Relaxed crystal structures

Hg2CdSe3 (Imm2), relaxed in r2SCAN+rVV10:
{"group": "Imm2", "cell": {"a": 4.339, "b": 12.996, "c": 6.129}, "sites": [["Cd", "2a", 0, 0, 0], ["Hg", "4d", 0, 0.3336, -0.0012], ["Se", "2b", 0, 0.5, 0.7453], ["Se", "4d", 0, 0.1658, 0.75]]}

Hg2CdSe3 (Imm2), relaxed in r2SCAN:
{"group": "Imm2", "cell": {"a": 4.363, "b": 13.077, "c": 6.166}, "sites": [["Cd", "2a", 0, 0, 0], ["Hg", "4d", 0, 0.3338, -0.0005], ["Se", "2b", 0, 0.5, 0.7456], ["Se", "4d", 0, 0.1659, 0.7508]]}
